Relaxed point defects in MgHf2O5 (Cmcm)

Each is one defect in a periodic cell, named by the atoms that it adds and removes. Nearby atoms may have rearranged, and its site needn't be the most stable one. Unless it was free, the lattice is the bulk crystal's, which may come from another functional.

O in place of one Mg atom (Hf20Mg9O51, charge +1, atomic moments summing to 0.9 μB), loosely relaxed in r2SCAN:
80
Lattice="0 -10.2975 0 0 0 10.4069 -9.8813 -5.1487 0" pbc="T T T"
O -9.879 -12.266 0.553
O -5.902 -12.275 0.598
O -3.975 -7.128 0.598
Hf -7.897 -11.717 0.743
Hf -3.964 -11.687 0.686
O -7.892 -7.156 0.71
Hf -9.879 -6.773 0.679
Hf -1.979 -6.569 0.744
Hf -5.912 -6.538 0.688
O -1.986 -2.009 0.707
O -7.909 -9.785 1.162
O -3.974 -9.778 1.169
O -5.904 -4.628 1.17
O -1.97 -4.638 1.163
O -9.88 -14.96 1.451
O -9.868 -14.217 2.601
O -7.683 -12.5 2.599
Mg -7.809 -8.417 2.6
Mg -3.992 -8.38 2.599
O -9.88 -7.521 2.6
O -5.899 -7.47 2.6
O -2.191 -7.355 2.599
Mg -2.066 -3.269 2.6
Mg -5.883 -3.228 2.599
O -3.975 -2.32 2.599
O -9.879 -14.96 3.75
O -7.909 -9.785 4.037
O -3.972 -9.778 4.03
O -5.902 -4.628 4.029
O -1.969 -4.638 4.037
Hf -7.897 -11.716 4.455
Hf -3.964 -11.687 4.513
O -7.892 -7.156 4.49
Hf -9.879 -6.772 4.521
Hf -1.979 -6.569 4.454
Hf -5.911 -6.538 4.512
O -1.986 -2.008 4.492
O -9.879 -12.267 4.645
O -5.902 -12.275 4.6
O -3.974 -7.128 4.602
O 0 -3.16 5.842
O -7.899 -13.458 5.889
Hf -7.87 -8.914 5.924
Hf -3.963 -8.877 5.916
O -5.941 -8.304 5.935
O -1.98 -8.311 5.891
Hf -2.013 -3.767 5.924
Hf -5.919 -3.727 5.916
O -3.941 -3.157 5.938
Hf 0.001 -8.735 5.958
O -9.88 -5.57 6.193
O -7.854 -10.801 6.386
O -3.918 -10.793 6.384
O -2.028 -5.654 6.385
O -5.963 -5.644 6.384
O -9.879 -13.08 7.804
O -5.923 -13.087 7.803
Mg -7.782 -12.159 7.803
Mg -3.937 -12.189 7.803
O -7.98 -7.927 7.804
O -3.96 -7.94 7.803
Mg -5.945 -7.04 7.803
Mg -2.101 -7.011 7.803
O -1.9 -2.782 7.803
Mg -0.001 -1.81 7.804
O -7.853 -10.801 9.22
O -3.915 -10.793 9.222
O -2.028 -5.654 9.221
O -5.963 -5.644 9.222
O -9.88 -5.571 9.415
Hf 0 -8.736 9.649
O -7.899 -13.46 9.719
Hf -7.87 -8.914 9.683
Hf -3.963 -8.877 9.69
O -5.941 -8.305 9.671
O -1.98 -8.312 9.717
Hf -2.013 -3.767 9.682
Hf -5.92 -3.728 9.689
O -3.941 -3.157 9.669
O 0 -3.161 9.766

O in place of one Mg atom (Hf20Mg9O51, charge -1, atomic moments summing to 0.8 μB), loosely relaxed in r2SCAN:
80
Lattice="0 -10.2975 0 0 0 10.4069 -9.8813 -5.1487 0" pbc="T T T"
O -0.013 -7.032 0.543
O -5.911 -12.258 0.562
O -3.995 -7.122 0.603
Hf -7.931 -11.702 0.719
Hf -3.968 -11.679 0.67
O -7.919 -7.119 0.684
Hf -1.972 -6.558 0.735
Hf -5.947 -6.526 0.681
O -2.001 -1.998 0.676
Hf -0.027 -1.405 0.653
O -0.192 -9.845 1.098
O -7.926 -9.766 1.15
O -4.01 -9.769 1.164
O -5.902 -4.615 1.165
O -1.985 -4.626 1.162
O -7.647 -12.432 2.583
Mg -7.893 -8.411 2.589
Mg -4.002 -8.366 2.588
O -5.923 -7.459 2.592
O -2.223 -7.307 2.61
Mg -5.907 -3.228 2.602
Mg -2.011 -3.238 2.575
O -0.028 -2.398 2.575
O -3.99 -2.309 2.587
O -8.882 -5.158 3.438
O -9.511 -14.334 3.794
O -7.944 -9.817 4.024
O -4.001 -9.775 4.022
O -5.895 -4.634 4.034
O -1.988 -4.62 4.031
Hf -7.934 -11.735 4.455
Hf -3.974 -11.69 4.5
O -7.881 -7.266 4.509
Hf -9.865 -6.75 4.487
Hf -1.992 -6.551 4.465
Hf -5.939 -6.548 4.508
O -1.993 -1.979 4.479
O -5.914 -12.29 4.605
O -4.002 -7.123 4.607
O -0.03 -6.976 4.782
O -7.905 -13.455 5.929
Hf -7.873 -8.935 5.92
Hf -3.97 -8.874 5.916
O -5.938 -8.32 5.936
O -1.999 -8.319 5.858
Hf -2.025 -3.757 5.917
Hf -5.94 -3.723 5.919
O -3.956 -3.152 5.913
O -0.007 -3.169 5.853
Hf -0.019 -8.734 6.008
O -0.044 -0.424 6.15
O -7.81 -10.818 6.389
O -3.925 -10.795 6.376
O -6.009 -5.651 6.381
O -2.094 -5.639 6.4
Mg -0.009 -1.869 7.743
O -5.925 -13.087 7.801
Mg -7.872 -12.184 7.824
Mg -3.943 -12.191 7.804
O -7.955 -7.935 7.774
O -3.964 -7.938 7.795
O -0.032 -7.903 7.818
Mg -5.97 -7.049 7.807
Mg -2.039 -7.02 7.839
O -1.952 -2.777 7.776
O -9.85 -5.635 9.141
O -7.865 -10.771 9.207
O -3.918 -10.771 9.21
O -5.968 -5.629 9.214
O -2.049 -5.628 9.224
O -7.924 -13.452 9.71
Hf -7.925 -8.877 9.685
Hf -3.974 -8.851 9.691
O -5.959 -8.28 9.666
O -2.003 -8.284 9.697
Hf -5.941 -3.705 9.688
Hf -1.993 -3.734 9.689
O -0.019 -3.157 9.686
O -3.952 -3.136 9.661
Hf -0.03 -8.881 9.792

O in place of one Mg atom (Hf20Mg9O51, charge -3, atomic moments summing to 0.9 μB), loosely relaxed in r2SCAN:
80
Lattice="0 -10.2975 0 0 0 10.4069 -9.8813 -5.1487 0" pbc="T T T"
O -5.896 -12.284 0.546
O -3.977 -7.132 0.531
O -0.001 -7.089 0.502
Hf -7.936 -11.776 0.738
Hf -3.956 -11.716 0.666
O -7.891 -7.188 0.695
Hf -9.88 -6.61 0.702
Hf -5.918 -6.57 0.67
Hf -1.944 -6.619 0.728
O -1.988 -2.039 0.677
O -0.01 -9.903 1.139
O -1.989 -4.676 1.149
O -7.896 -9.83 1.157
O -4.006 -9.803 1.152
O -5.857 -4.656 1.154
O -7.617 -12.559 2.562
Mg -7.87 -8.422 2.591
Mg -3.992 -8.417 2.606
O -5.872 -7.468 2.579
O -2.268 -7.393 2.558
Mg -5.874 -3.261 2.607
Mg -2.01 -3.272 2.584
O -0.008 -2.45 2.589
O -3.985 -2.314 2.579
O -9.875 -10.984 3.393
O -7.582 -9.763 4.025
O -3.999 -9.807 4.026
O -5.864 -4.662 4.02
O -2.292 -4.604 4.025
O -0.028 -9.917 4.109
Hf -8.052 -11.686 4.354
Hf -1.832 -6.524 4.352
Hf -3.991 -11.715 4.523
O -7.874 -7.166 4.478
Hf -5.882 -6.57 4.518
O -2.003 -2.013 4.506
Hf 0.001 -1.479 4.486
O -5.933 -12.298 4.583
O -3.935 -7.146 4.598
O -0.007 -7.273 4.847
O -9.879 -8.438 5.825
O -7.909 -13.547 5.909
Hf 0 -9.029 5.921
Hf -7.874 -8.931 5.871
Hf -3.92 -8.865 5.899
Hf -2.005 -3.777 5.878
Hf -5.962 -3.718 5.89
O -1.972 -8.405 5.963
O -5.917 -8.285 5.956
O -3.967 -3.138 5.973
O -7.959 -10.832 6.324
O -1.92 -5.681 6.323
O -3.941 -10.797 6.385
O -9.851 -5.82 6.416
O -5.953 -5.649 6.379
Mg -7.967 -12.238 7.747
Mg -1.905 -7.097 7.745
O -9.864 -13.185 7.84
O -5.961 -13.108 7.803
Mg -3.932 -12.235 7.782
O -7.915 -8.011 7.794
O -3.951 -7.952 7.806
Mg -9.87 -7.161 7.829
Mg -5.958 -7.083 7.778
O -1.953 -2.852 7.792
O -7.86 -10.849 9.196
O -3.899 -10.814 9.198
O -9.874 -5.735 9.21
O -5.991 -5.669 9.201
O -2.013 -5.695 9.187
Hf -7.897 -8.957 9.685
Hf -3.946 -8.883 9.665
O -9.879 -8.395 9.686
O -1.977 -8.375 9.734
O -5.942 -8.34 9.679
Hf -1.983 -3.802 9.676
Hf -5.938 -3.739 9.67
O -3.942 -3.186 9.655
O -7.902 -13.532 9.765
Hf 0 -8.958 9.77

O in place of one Hf atom (Hf19Mg10O51, charge -2), loosely relaxed in r2SCAN:
80
Lattice="0 -10.2975 0 0 0 10.4069 -9.8813 -5.1487 0" pbc="T T T"
O -5.897 -12.28 0.667
Hf -7.883 -11.75 0.725
Hf -3.935 -11.707 0.701
O -7.915 -7.152 0.687
O -3.983 -7.136 0.681
Hf -9.88 -6.563 0.699
Hf -5.942 -6.556 0.703
Hf -1.993 -6.605 0.73
O -1.962 -2.004 0.689
O -9.879 -12.308 0.767
O -7.903 -9.817 1.166
O -4.02 -9.803 1.19
O -5.864 -4.652 1.191
O -1.975 -4.671 1.169
O 0 -9.859 1.342
O -7.824 -12.668 2.594
Mg -7.838 -8.434 2.583
Mg -3.982 -8.366 2.608
O -9.873 -7.607 2.551
O -5.948 -7.479 2.585
O -2.049 -7.53 2.598
Mg -2.048 -3.293 2.592
Mg -5.898 -3.216 2.607
O -3.945 -2.338 2.576
Mg -9.871 -13.453 2.661
O -7.788 -9.78 4.043
O -3.965 -9.761 4.023
O -2.093 -4.653 4.043
O -5.912 -4.609 4.026
O -9.835 -14.978 4.176
O -9.875 -12.069 4.187
O -7.898 -7.133 4.441
O -1.99 -2.015 4.397
Hf -0.005 -1.561 4.378
O -5.88 -12.246 4.45
Hf -7.943 -11.744 4.544
Hf -3.955 -11.665 4.493
O -3.998 -7.103 4.455
Hf -1.929 -6.615 4.548
Hf -5.922 -6.512 4.499
O -9.796 -14.728 5.671
O -0.007 -3.098 5.819
O -7.757 -13.225 5.942
Hf -7.886 -8.851 5.875
Hf -3.922 -8.823 5.911
O -5.938 -8.242 5.923
O -2.112 -8.105 5.938
Hf -5.956 -3.667 5.911
Hf -2 -3.719 5.869
O -3.941 -3.096 5.917
O -0.12 -0.614 6.226
O -3.906 -10.77 6.369
O -8.028 -10.704 6.401
O -5.981 -5.614 6.376
O -1.86 -5.571 6.403
Mg -8.066 -12.206 7.713
Mg -1.819 -7.071 7.716
Mg -3.923 -12.19 7.786
O -7.941 -7.935 7.807
Mg -5.95 -7.04 7.789
O -1.945 -2.8 7.807
Mg -0.004 -1.899 7.847
O -5.853 -13.119 7.853
O -4.019 -7.97 7.853
O -9.88 -12.91 8.117
O -7.87 -10.839 9.23
O -3.919 -10.804 9.225
O -5.955 -5.655 9.228
O -2.011 -5.697 9.234
O -9.875 -5.644 9.254
Hf -7.91 -8.927 9.689
Hf -3.967 -8.883 9.698
Hf 0 -8.841 9.721
O -5.96 -8.321 9.734
Hf -1.973 -3.783 9.69
Hf -5.914 -3.732 9.696
O -3.919 -3.175 9.739
O -0.001 -3.189 9.704
O -7.876 -13.523 9.855
O -2.005 -8.376 9.857

O in place of one Hf atom (Hf19Mg10O51, charge -4), loosely relaxed in r2SCAN:
80
Lattice="0 -10.2975 0 0 0 10.4069 -9.8813 -5.1487 0" pbc="T T T"
O -5.9 -12.245 0.644
Hf -7.891 -11.698 0.68
Hf -3.908 -11.688 0.732
O -3.991 -7.09 0.676
O 0 -7.015 0.667
Hf -1.983 -6.561 0.712
Hf -5.969 -6.52 0.716
O -7.969 -7.054 0.758
O -1.908 -1.876 0.814
O -9.382 -14.658 1.044
Hf -9.855 -6.277 1.118
O -7.874 -9.783 1.181
O -4.02 -9.768 1.2
O -5.894 -4.606 1.18
O -1.976 -4.636 1.188
Mg -9.85 -13.52 2.602
O -7.808 -12.604 2.572
Mg -7.921 -8.424 2.647
Mg -3.982 -8.347 2.618
O -5.935 -7.467 2.579
O -2.038 -7.529 2.559
Mg -1.909 -3.271 2.638
Mg -5.921 -3.193 2.607
O -3.986 -2.329 2.58
O -9.84 -7.717 2.662
O -0.28 -10.31 3.155
O -3.965 -9.777 4.021
O -2.043 -4.703 4.026
O -5.96 -4.62 4.014
O -7.781 -9.81 4.06
O -9.864 -12.198 4.193
O -7.889 -7.147 4.436
O -3.99 -7.12 4.434
O -2.006 -2.073 4.396
O -5.892 -12.262 4.468
Hf -3.935 -11.7 4.488
Hf -1.915 -6.652 4.535
Hf -5.941 -6.53 4.502
Hf -0.038 -1.347 4.543
Hf -7.943 -11.761 4.559
O -0.006 -3.205 5.85
O -3.933 -3.12 5.841
Hf -7.917 -8.838 5.884
Hf -3.922 -8.842 5.898
O -5.928 -8.244 5.918
O -2.103 -8.152 5.917
Hf -5.942 -3.673 5.914
Hf -1.973 -3.729 5.855
O -7.761 -13.254 5.977
O -9.186 -5.691 6.314
O -0.824 -0.624 6.327
O -3.931 -10.783 6.369
O -8.01 -10.714 6.399
O -5.925 -5.62 6.374
O -1.923 -5.605 6.373
Mg -8.119 -12.165 7.742
Mg -1.887 -7.046 7.709
O -5.706 -13.144 7.824
Mg -3.876 -12.178 7.797
O -7.891 -7.938 7.825
Mg -5.959 -7.028 7.798
O -2.021 -2.855 7.817
O -4.009 -7.957 7.854
Mg -0.04 -1.809 7.857
O -0.058 -7.651 8.042
O -3.919 -10.77 9.239
O -7.857 -10.74 9.215
O -5.965 -5.614 9.231
O -2.067 -5.645 9.233
O -0.125 -0.514 9.382
Hf -9.877 -13.987 9.597
O -7.835 -13.374 9.611
Hf -7.956 -8.846 9.721
Hf -3.979 -8.849 9.719
Hf -5.899 -3.677 9.682
Hf -1.938 -3.737 9.723
O -0.011 -3.219 9.67
O -5.967 -8.255 9.772
O -3.894 -3.117 9.825
O -2.004 -8.363 9.862

O in place of one Hf atom (Hf19Mg10O51, charge -1, atomic moments summing to 0.9 μB), loosely relaxed in r2SCAN:
80
Lattice="0 -10.2975 0 0 0 10.4069 -9.8813 -5.1487 0" pbc="T T T"
O -5.892 -12.293 0.674
Hf -7.874 -11.759 0.716
Hf -3.934 -11.707 0.702
O -7.918 -7.163 0.701
O -3.986 -7.145 0.68
Hf -9.879 -6.557 0.687
Hf -5.942 -6.557 0.703
Hf -2.002 -6.611 0.719
O -1.959 -2.015 0.705
O -9.879 -12.314 0.755
O -7.885 -9.827 1.166
O -4.011 -9.805 1.19
O -5.87 -4.656 1.19
O -1.993 -4.678 1.168
O -9.88 -15.015 1.352
Mg -9.879 -13.393 2.595
O -7.826 -12.667 2.594
Mg -7.813 -8.446 2.573
Mg -3.977 -8.375 2.608
O -9.875 -7.602 2.569
O -5.942 -7.484 2.599
O -2.049 -7.521 2.595
Mg -2.066 -3.297 2.576
Mg -5.902 -3.226 2.607
O -3.943 -2.338 2.595
O -7.84 -9.768 4.05
O -3.971 -9.765 4.03
O -5.91 -4.615 4.03
O -2.04 -4.623 4.049
O -9.865 -14.93 4.146
O -9.879 -12.09 4.185
Hf -9.88 -6.76 4.353
O -5.898 -12.247 4.489
Hf -7.953 -11.744 4.537
Hf -3.973 -11.666 4.501
O -7.903 -7.107 4.47
O -3.98 -7.1 4.482
Hf -1.924 -6.597 4.537
Hf -5.905 -6.515 4.503
O -1.977 -1.967 4.454
O -0.001 -9.468 5.551
O -7.814 -13.295 5.909
Hf -7.869 -8.864 5.89
Hf -3.91 -8.833 5.918
O -5.935 -8.261 5.924
O -2.064 -8.147 5.909
Hf -5.97 -3.683 5.918
Hf -2.011 -3.717 5.888
O -3.944 -3.112 5.921
O 0 -3.005 5.865
O -0.043 -0.368 6.194
O -3.889 -10.774 6.38
O -8.005 -10.728 6.402
O -5.987 -5.625 6.383
O -1.876 -5.579 6.403
Mg -8.056 -12.227 7.719
Mg -1.826 -7.078 7.719
O -5.893 -13.116 7.843
Mg -3.941 -12.195 7.799
O -3.984 -7.966 7.844
O -7.943 -7.944 7.812
Mg -5.935 -7.046 7.8
O -1.938 -2.797 7.811
Mg 0 -2.001 7.916
O 0 -7.79 8.093
O -7.872 -10.848 9.231
O -3.923 -10.808 9.232
O -9.879 -5.661 9.237
O -5.952 -5.66 9.233
O -2.008 -5.7 9.233
Hf -7.897 -8.941 9.7
Hf -3.965 -8.889 9.7
Hf 0 -8.848 9.706
O -5.956 -8.319 9.716
Hf -1.984 -3.794 9.701
Hf -5.916 -3.74 9.698
O -3.924 -3.171 9.716
O 0 -3.199 9.708
O -7.879 -13.526 9.849
O -2.001 -8.377 9.851

O in place of one Hf atom (Hf19Mg10O51, charge -3, atomic moments summing to 0.9 μB), loosely relaxed in r2SCAN:
80
Lattice="0 -10.2975 0 0 0 10.4069 -9.8813 -5.1487 0" pbc="T T T"
O -9.879 -12.277 0.725
O -5.903 -12.27 0.659
Hf -7.897 -11.733 0.716
Hf -3.937 -11.703 0.705
O -7.916 -7.131 0.673
O -3.978 -7.122 0.662
Hf -5.94 -6.55 0.701
Hf -1.979 -6.589 0.72
Hf -9.878 -6.519 0.712
O -1.961 -1.98 0.68
O -9.86 -14.928 1.142
O -7.931 -9.8 1.181
O -4.006 -9.791 1.183
O -1.942 -4.654 1.183
O -5.885 -4.641 1.183
Mg -9.871 -13.488 2.609
O -7.812 -12.651 2.573
Mg -7.924 -8.383 2.621
Mg -3.98 -8.355 2.606
O -9.876 -7.494 2.587
O -5.946 -7.469 2.576
O -2.069 -7.502 2.574
Mg -5.904 -3.207 2.605
Mg -1.951 -3.235 2.621
O -3.938 -2.323 2.577
O -0.026 -9.844 3.793
O -7.823 -9.78 4.036
O -3.979 -9.759 4.016
O -5.909 -4.609 4.017
O -2.049 -4.634 4.034
O -9.877 -12.037 4.143
O -7.903 -7.127 4.436
O -1.974 -1.982 4.432
Hf -0.001 -1.255 4.442
O -5.885 -12.25 4.459
Hf -7.96 -11.751 4.537
Hf -3.94 -11.668 4.494
O -3.996 -7.102 4.456
Hf -1.915 -6.608 4.533
Hf -5.938 -6.517 4.496
O -7.788 -13.266 5.927
Hf -7.92 -8.837 5.854
Hf -3.921 -8.816 5.894
O -5.946 -8.238 5.908
O -2.089 -8.125 5.916
Hf -5.957 -3.665 5.899
Hf -1.961 -3.694 5.851
O -3.931 -3.091 5.895
O 0 -3.076 5.962
O -3.901 -10.759 6.369
O -8.012 -10.713 6.384
O -9.179 -5.582 6.398
O -5.973 -5.609 6.37
O -1.879 -5.568 6.382
O -0.663 -0.488 6.431
Mg -8.076 -12.192 7.705
Mg -1.833 -7.049 7.7
O -5.832 -13.116 7.838
Mg -3.92 -12.188 7.773
O -7.893 -7.959 7.828
O -4.021 -7.962 7.839
Mg -5.954 -7.041 7.775
O -1.996 -2.817 7.83
Mg -0.01 -2.018 7.889
O -0.012 -7.699 8.079
O -7.845 -10.818 9.226
O -3.924 -10.801 9.222
O -5.952 -5.65 9.22
O -2.044 -5.677 9.229
O -0.001 -0.527 9.203
Hf -0.001 -8.869 9.64
Hf -7.899 -8.912 9.703
Hf -3.959 -8.877 9.691
Hf -1.986 -3.772 9.707
Hf -5.923 -3.725 9.688
O -0.002 -3.194 9.696
O -7.878 -13.493 9.79
O -2.002 -8.36 9.818
O -5.947 -8.318 9.756
O -3.932 -3.175 9.775

O in place of one Hf atom (Hf19Mg10O51, charge +1, atomic moments summing to 0.8 μB), loosely relaxed in r2SCAN:
80
Lattice="0 -10.2975 0 0 0 10.4069 -9.8813 -5.1487 0" pbc="T T T"
O -5.918 -12.302 0.65
Hf -7.882 -11.743 0.708
Hf -3.957 -11.709 0.701
O -7.921 -7.169 0.715
O -3.975 -7.152 0.666
Hf -5.933 -6.563 0.698
Hf -2.007 -6.6 0.727
O -1.984 -2.034 0.708
Hf -0.016 -1.467 0.692
O 0 -7.179 0.753
O -7.876 -9.828 1.178
O -3.982 -9.808 1.184
O -5.912 -4.651 1.168
O -2.027 -4.679 1.167
O -0.008 -9.848 1.286
O -7.829 -12.658 2.585
Mg -7.81 -8.422 2.566
Mg -3.958 -8.392 2.605
Mg -0.008 -8.231 2.606
O -5.924 -7.485 2.598
O -2.035 -7.518 2.601
Mg -5.918 -3.251 2.599
Mg -2.092 -3.306 2.579
O -0.01 -2.422 2.575
O -3.976 -2.337 2.61
O -3.978 -9.776 4.033
O -7.884 -9.74 4.033
O -5.927 -4.636 4.035
O -9.835 -14.925 4.09
O -1.999 -4.619 4.059
O -9.865 -12.106 4.221
Hf 0 -1.612 4.379
Hf -7.952 -11.67 4.455
Hf -3.984 -11.672 4.504
O -7.897 -7.131 4.487
O -3.958 -7.118 4.508
Hf -5.894 -6.557 4.491
Hf -1.923 -6.589 4.548
O -1.981 -1.949 4.499
O -5.937 -12.285 4.553
O -9.79 -14.55 5.472
Hf -7.852 -8.866 5.912
Hf -3.898 -8.854 5.921
O -5.926 -8.279 5.915
O -2.031 -8.171 5.946
O -9.872 -8.143 5.906
Hf -5.885 -3.746 5.908
Hf -1.997 -3.721 5.904
O -3.946 -3.148 5.93
O -7.873 -13.307 5.957
O -9.753 -5.398 6.174
O -7.903 -10.774 6.366
O -3.901 -10.792 6.38
O -5.956 -5.648 6.387
O -1.936 -5.589 6.407
Mg -2.012 -7.047 7.74
O -5.958 -13.098 7.793
Mg -7.903 -12.159 7.786
Mg -3.94 -12.19 7.808
O -7.937 -7.968 7.822
O -3.981 -7.954 7.837
Mg -5.929 -7.064 7.812
O -1.941 -2.807 7.82
Mg -0.002 -2.064 7.939
O -0.011 -7.607 8.028
O -7.912 -10.823 9.235
O -3.943 -10.812 9.235
O -5.957 -5.666 9.228
O -1.986 -5.699 9.235
O -0.008 -0.52 9.231
Hf -7.891 -8.919 9.719
Hf -3.959 -8.896 9.699
O -5.945 -8.322 9.719
Hf -5.94 -3.753 9.691
Hf -2.012 -3.79 9.698
O -3.961 -3.176 9.674
O -0.009 -3.191 9.733
O -7.927 -13.5 9.755
Hf -0.011 -8.935 9.837
O -1.967 -8.366 9.775

Mg in place of one O atom (Hf20Mg11O49, charge +4), loosely relaxed in r2SCAN:
80
Lattice="0 -10.2975 0 0 0 10.4069 -9.8813 -5.1487 0" pbc="T T T"
O -2.024 -2.049 0.616
Hf -0.046 -1.766 0.599
O -5.945 -12.342 0.734
Hf -7.906 -11.778 0.684
Hf -3.964 -11.697 0.662
O -0.032 -7.388 0.74
O -7.925 -7.249 0.696
O -3.989 -7.135 0.674
Hf -5.971 -6.613 0.688
Hf -2.049 -6.585 0.681
O -7.963 -9.877 1.149
O -3.925 -9.792 1.142
O -1.989 -4.671 1.128
O -6.381 -4.694 1.273
O -7.94 -12.842 2.605
Mg -7.86 -8.453 2.567
Mg -3.98 -8.393 2.578
O -5.944 -7.471 2.596
O -2.028 -7.446 2.6
Mg -2.045 -3.271 2.568
Mg -5.727 -3.111 2.578
O -3.905 -2.326 2.571
O -0.041 -2.313 2.563
Mg -0.138 -8.054 2.703
Mg -7.766 -4.597 2.859
O -9.59 -14.955 3.72
O -7.909 -9.788 4.008
O -3.963 -9.766 4.009
O -6.155 -4.649 3.965
O -2.028 -4.602 4.014
O -5.922 -12.298 4.427
O -7.922 -7.106 4.441
Hf -7.872 -11.678 4.505
Hf -3.947 -11.667 4.483
O -3.97 -7.118 4.507
O -0.015 -7.101 4.468
Hf -5.918 -6.605 4.528
Hf -2.039 -6.498 4.505
O -1.984 -1.949 4.5
Hf -0.025 -1.444 4.467
Hf -0.005 -8.815 5.825
O -1.979 -8.296 5.838
O -7.912 -13.42 5.858
Hf -7.92 -8.867 5.885
Hf -3.968 -8.882 5.892
O -5.958 -8.279 5.876
Hf -5.93 -3.718 5.908
Hf -2.008 -3.701 5.886
O -3.978 -3.136 5.873
O -0.012 -3.099 5.85
O -7.878 -10.783 6.348
O -0.041 -0.427 6.298
O -3.983 -10.79 6.355
O -5.892 -5.625 6.353
O -2.012 -5.612 6.362
Mg -7.839 -12.182 7.738
O -0.014 -7.915 7.681
Mg -2.11 -7.018 7.733
Mg -0.026 -1.912 7.712
O -5.968 -13.145 7.8
Mg -3.979 -12.189 7.765
O -7.955 -7.957 7.799
O -3.982 -7.953 7.779
Mg -5.916 -7.028 7.792
O -1.98 -2.782 7.796
O -7.912 -10.878 9.223
O -4.012 -10.824 9.202
O -1.989 -5.708 9.202
O -5.893 -5.656 9.267
Hf -0.044 -8.706 9.484
Hf -7.877 -8.966 9.644
O -9.879 -5.503 9.604
Hf -2.081 -3.803 9.628
O -7.948 -13.449 9.667
Hf -3.983 -8.909 9.66
O -5.954 -8.326 9.706
O -2.011 -8.309 9.67
Hf -5.986 -3.75 9.679
O -4.02 -3.214 9.721
O -0.027 -3.234 9.681

Mg in place of one O atom (Hf20Mg11O49, charge -2), loosely relaxed in r2SCAN:
80
Lattice="0 -10.2975 0 0 0 10.4069 -9.8813 -5.1487 0" pbc="T T T"
O -7.932 -7.264 0.63
O -0.001 -7.074 0.576
O -1.945 -2.105 0.64
O -5.855 -12.251 0.655
Hf -7.894 -11.737 0.678
Hf -3.843 -11.671 0.688
O -4.021 -7.098 0.658
Hf -1.988 -6.585 0.674
Hf -6.035 -6.534 0.686
Hf -9.875 -6.462 0.946
O -7.865 -9.847 1.145
O -2.02 -4.695 1.15
O -4.022 -9.739 1.163
O -5.931 -4.59 1.184
Mg -1.213 -9.396 2.421
Mg -8.368 -4.361 2.483
O -7.73 -12.701 2.589
Mg -7.936 -8.455 2.553
Mg -4.096 -8.324 2.584
O -9.88 -7.892 2.605
O -2.119 -7.568 2.59
O -5.965 -7.479 2.587
Mg -1.945 -3.298 2.556
Mg -5.763 -3.135 2.585
O -3.909 -2.328 2.591
O -9.779 -14.673 4.003
O -7.835 -9.815 4.007
O -3.923 -9.758 3.993
O -2.058 -4.663 4.005
O -6.109 -4.604 3.97
Hf -0.001 -1.33 4.157
O -5.874 -12.267 4.511
Hf -7.912 -11.712 4.486
Hf -3.887 -11.683 4.486
O -7.94 -7.149 4.523
O -4.006 -7.105 4.503
Hf -1.971 -6.561 4.484
Hf -5.998 -6.539 4.479
O -1.944 -2 4.526
O 0 -6.951 4.678
O -7.888 -13.433 5.909
Hf -7.937 -8.873 5.888
Hf 0.001 -8.871 5.935
Hf -3.981 -8.842 5.886
O -5.944 -8.267 5.867
O -1.994 -8.315 5.856
Hf -5.913 -3.687 5.891
Hf -1.95 -3.731 5.888
O -0.003 -3.264 5.926
O -3.946 -3.132 5.858
O -5.9 -5.611 6.346
O -0.018 -0.502 6.269
O -7.823 -10.795 6.364
O -3.952 -10.764 6.359
O -2.052 -5.658 6.363
O -5.905 -13.09 7.779
Mg -7.913 -12.205 7.786
Mg -3.92 -12.179 7.793
O -7.878 -7.926 7.768
O -3.967 -7.936 7.773
O -0.009 -7.947 7.813
Mg -1.973 -7.056 7.796
Mg -5.952 -7.026 7.788
O -2.013 -2.787 7.769
Mg -0.001 -1.866 7.79
O -7.843 -10.827 9.208
O -3.899 -10.764 9.221
O -2.036 -5.673 9.212
O -5.962 -5.612 9.225
O -9.874 -5.665 9.33
O -0.001 -3.282 9.555
O -7.879 -13.45 9.691
Hf -7.936 -8.894 9.659
Hf -3.985 -8.841 9.689
O -5.946 -8.269 9.657
O -2.006 -8.3 9.693
Hf -5.898 -3.688 9.691
Hf -1.947 -3.74 9.668
O -3.937 -3.123 9.674
Hf 0.001 -8.909 9.775
